Relaxed structures: P63/mmc NbSe2(0001) on P212121 GeF2(101)

9 cells of NbSe2(0001) on 2 of GeF2(101), with [2-1-10] along [010]; the film is strained by +1.0% and −2.1% in the plane and +0.4% along its normal. The learned potential PET-MAD placed the film on the substrate, for up to three pairs of terminations. DFT then relaxed up to 6 Å on each side of the interface, with the rest of the substrate held and the rest of the film rigid, and the same atoms of each slab alone.

The interface (80 F, 40 Ge, 18 Nb and 36 Se atoms), relaxed in r2SCAN+rVV10:
174
Lattice="-10.1806 0 0 -5.0903 -9.093 0 0 0 44.8" pbc="T T F"
Ge -10.174 -5.57 6.975
Ge -5.084 -5.57 6.975
F -10.648 -8.388 7.232
F -5.558 -8.388 7.232
F -9.705 -3.865 7.384
F -4.615 -3.865 7.384
Ge -7.561 -2.557 7.856
Ge -2.471 -2.557 7.856
F -8.797 -1.131 7.881
F -3.707 -1.131 7.881
F -8.774 -6.222 8.075
F -3.684 -6.222 8.075
F -11.32 -5.584 8.57
F -6.229 -5.584 8.57
Ge -10.099 -8.947 8.825
Ge -5.008 -8.947 8.825
F -6.245 -1.355 8.787
F -1.154 -1.355 8.787
F -12.316 -7.845 9.532
F -7.226 -7.845 9.532
F -8.053 -3.076 9.534
F -2.963 -3.076 9.534
Ge -12.696 -6.121 9.854
Ge -7.606 -6.121 9.854
Ge -10.176 -3.329 10.965
Ge -5.086 -3.329 10.965
F -10.652 -6.283 11.201
F -5.562 -6.283 11.201
F -9.749 -1.622 11.44
F -4.658 -1.622 11.44
Ge -7.654 -0.465 11.919
Ge -2.564 -0.465 11.919
F -13.905 -8.076 12
F -8.814 -8.076 12
F -8.985 -4.003 12.282
F -3.895 -4.003 12.282
F -11.53 -3.215 12.558
F -6.44 -3.215 12.558
F -11.376 -8.247 12.828
F -6.286 -8.247 12.828
Ge -10.22 -6.744 12.926
Ge -5.13 -6.744 12.926
F -12.254 -5.655 13.352
F -7.164 -5.655 13.352
F -8.107 -0.936 13.662
F -3.017 -0.936 13.662
Ge -7.596 -3.927 13.885
Ge -2.506 -3.927 13.885
Ge -10.141 -1.152 14.812
Ge -5.051 -1.152 14.812
F -10.652 -4.143 15.035
F -5.562 -4.143 15.035
F -14.799 -8.517 15.346
F -9.709 -8.517 15.346
Ge -12.765 -7.428 15.771
Ge -7.675 -7.428 15.771
F -8.831 -5.925 15.87
F -3.74 -5.925 15.87
F -8.985 -1.864 16.139
F -3.895 -1.864 16.139
F -6.44 -1.076 16.415
F -1.35 -1.076 16.415
F -11.376 -6.108 16.684
F -6.286 -6.108 16.684
Ge -10.22 -4.605 16.783
Ge -5.13 -4.605 16.783
F -7.164 -3.516 17.208
F -2.073 -3.516 17.208
F -13.198 -7.89 17.519
F -8.107 -7.89 17.519
Ge -7.596 -1.788 17.742
Ge -2.506 -1.788 17.742
Ge -10.141 -8.106 18.669
Ge -5.051 -8.106 18.669
F -10.653 -2.004 18.892
F -5.562 -2.004 18.892
F -9.709 -6.378 19.202
F -4.619 -6.378 19.202
Ge -12.765 -5.289 19.628
Ge -7.675 -5.289 19.628
F -8.831 -3.786 19.727
F -3.74 -3.786 19.727
F -14.076 -8.818 19.996
F -8.985 -8.818 19.996
F -11.523 -8.04 20.292
F -6.436 -8.042 20.299
F -11.371 -3.974 20.544
F -6.286 -3.968 20.544
Ge -10.218 -2.483 20.638
Ge -5.128 -2.477 20.639
F -7.179 -1.372 21.047
F -2.082 -1.373 21.057
F -13.208 -5.756 21.35
F -8.122 -5.745 21.356
Ge -12.695 -8.764 21.587
Ge -7.606 -8.767 21.591
Ge -10.158 -5.912 22.545
Ge -5.078 -5.884 22.538
F -10.613 -9.073 22.866
F -5.525 -9.028 22.9
F -9.748 -4.218 23.002
F -4.641 -4.181 22.954
Ge -7.564 -3.083 23.644
Ge -2.486 -3.099 23.634
F -8.807 -1.609 23.688
F -3.72 -1.607 23.72
F -8.864 -6.599 23.824
F -3.804 -6.576 23.83
F -11.4 -5.888 24.295
F -6.318 -5.741 24.26
F -1.17 -1.837 24.62
Ge -10.143 -0.396 24.613
Ge -5.067 -0.383 24.598
F -6.247 -1.845 24.659
F -12.313 -8.293 24.884
F -7.107 -8.131 25.012
F -8.096 -3.657 25.244
F -3.002 -3.693 25.228
Ge -12.767 -6.6 25.38
Ge -7.668 -6.439 25.384
Se -7.942 -1.709 28.11
Se -11.337 -7.773 28.216
Se -4.54 -7.782 28.183
Se -9.634 -4.728 28.178
Se -6.249 -4.733 28.164
Se -2.846 -4.721 28.22
Se -4.539 -1.721 28.197
Se -1.147 -1.708 28.191
Se -7.944 -7.796 28.286
Nb -7.928 -3.655 29.837
Nb -9.585 -0.721 29.849
Nb -6.287 -0.745 29.848
Nb -13.065 -6.702 29.869
Nb -9.671 -6.688 29.881
Nb -6.173 -6.691 29.87
Nb -4.578 -3.751 29.876
Nb -11.326 -3.722 29.875
Nb -2.838 -0.757 29.895
Se -11.339 -7.794 31.498
Se -7.935 -7.769 31.5
Se -4.545 -7.801 31.522
Se -9.612 -4.714 31.534
Se -6.27 -4.73 31.54
Se -2.846 -4.731 31.547
Se -4.561 -1.718 31.532
Se -1.126 -1.708 31.54
Se -7.941 -1.719 31.557
Se -13.043 -8.852 34.572
Se -9.649 -8.852 34.572
Se -6.256 -8.852 34.572
Se -11.346 -5.821 34.572
Se -7.952 -5.821 34.572
Se -4.559 -5.821 34.572
Se -9.649 -2.79 34.572
Se -6.256 -2.79 34.572
Se -2.862 -2.79 34.572
Nb -13.043 -6.843 36.227
Nb -9.649 -6.843 36.227
Nb -6.256 -6.843 36.227
Nb -11.346 -3.812 36.227
Nb -7.953 -3.812 36.227
Nb -4.559 -3.812 36.227
Nb -9.649 -0.781 36.227
Nb -6.256 -0.781 36.227
Nb -2.862 -0.781 36.227
Se -13.044 -8.85 37.904
Se -9.65 -8.85 37.904
Se -6.256 -8.85 37.904
Se -11.347 -5.819 37.904
Se -7.953 -5.819 37.904
Se -4.56 -5.819 37.904
Se -9.65 -2.788 37.904
Se -6.256 -2.788 37.904
Se -2.863 -2.788 37.904

The strained slab of P63/mmc NbSe2(0001) alone (18 Nb and 36 Se atoms), relaxed in r2SCAN+rVV10:
54
Lattice="-10.1806 0 0 -5.0903 -9.093 0 0 0 23.04" pbc="T T F"
Se -11.335 -7.797 6.717
Se -7.941 -7.797 6.717
Se -4.548 -7.797 6.717
Se -9.638 -4.766 6.717
Se -6.244 -4.766 6.717
Se -2.851 -4.766 6.717
Se -7.941 -1.735 6.717
Se -4.548 -1.735 6.717
Se -1.154 -1.735 6.717
Nb -13.029 -6.773 8.393
Nb -9.635 -6.773 8.393
Nb -6.242 -6.773 8.393
Nb -11.332 -3.742 8.393
Nb -7.939 -3.742 8.393
Nb -4.545 -3.742 8.393
Nb -9.635 -0.711 8.393
Nb -6.242 -0.711 8.393
Nb -2.848 -0.711 8.393
Se -11.333 -7.794 10.048
Se -7.939 -7.794 10.048
Se -4.546 -7.794 10.048
Se -9.636 -4.763 10.048
Se -6.243 -4.763 10.048
Se -2.849 -4.763 10.048
Se -7.939 -1.732 10.048
Se -4.546 -1.732 10.048
Se -1.152 -1.732 10.048
Se -13.03 -8.801 12.991
Se -9.637 -8.801 12.991
Se -6.243 -8.801 12.991
Se -11.334 -5.77 12.991
Se -7.94 -5.77 12.991
Se -4.547 -5.77 12.991
Se -9.637 -2.739 12.991
Se -6.243 -2.739 12.991
Se -2.85 -2.739 12.991
Nb -13.03 -6.792 14.647
Nb -9.637 -6.792 14.647
Nb -6.244 -6.792 14.647
Nb -11.334 -3.761 14.647
Nb -7.94 -3.761 14.647
Nb -4.547 -3.761 14.647
Nb -9.637 -0.73 14.647
Nb -6.244 -0.73 14.647
Nb -2.85 -0.73 14.647
Se -13.031 -8.799 16.323
Se -9.638 -8.799 16.323
Se -6.244 -8.799 16.323
Se -11.334 -5.768 16.323
Se -7.941 -5.768 16.323
Se -4.547 -5.768 16.323
Se -9.638 -2.736 16.323
Se -6.244 -2.736 16.323
Se -2.85 -2.736 16.323
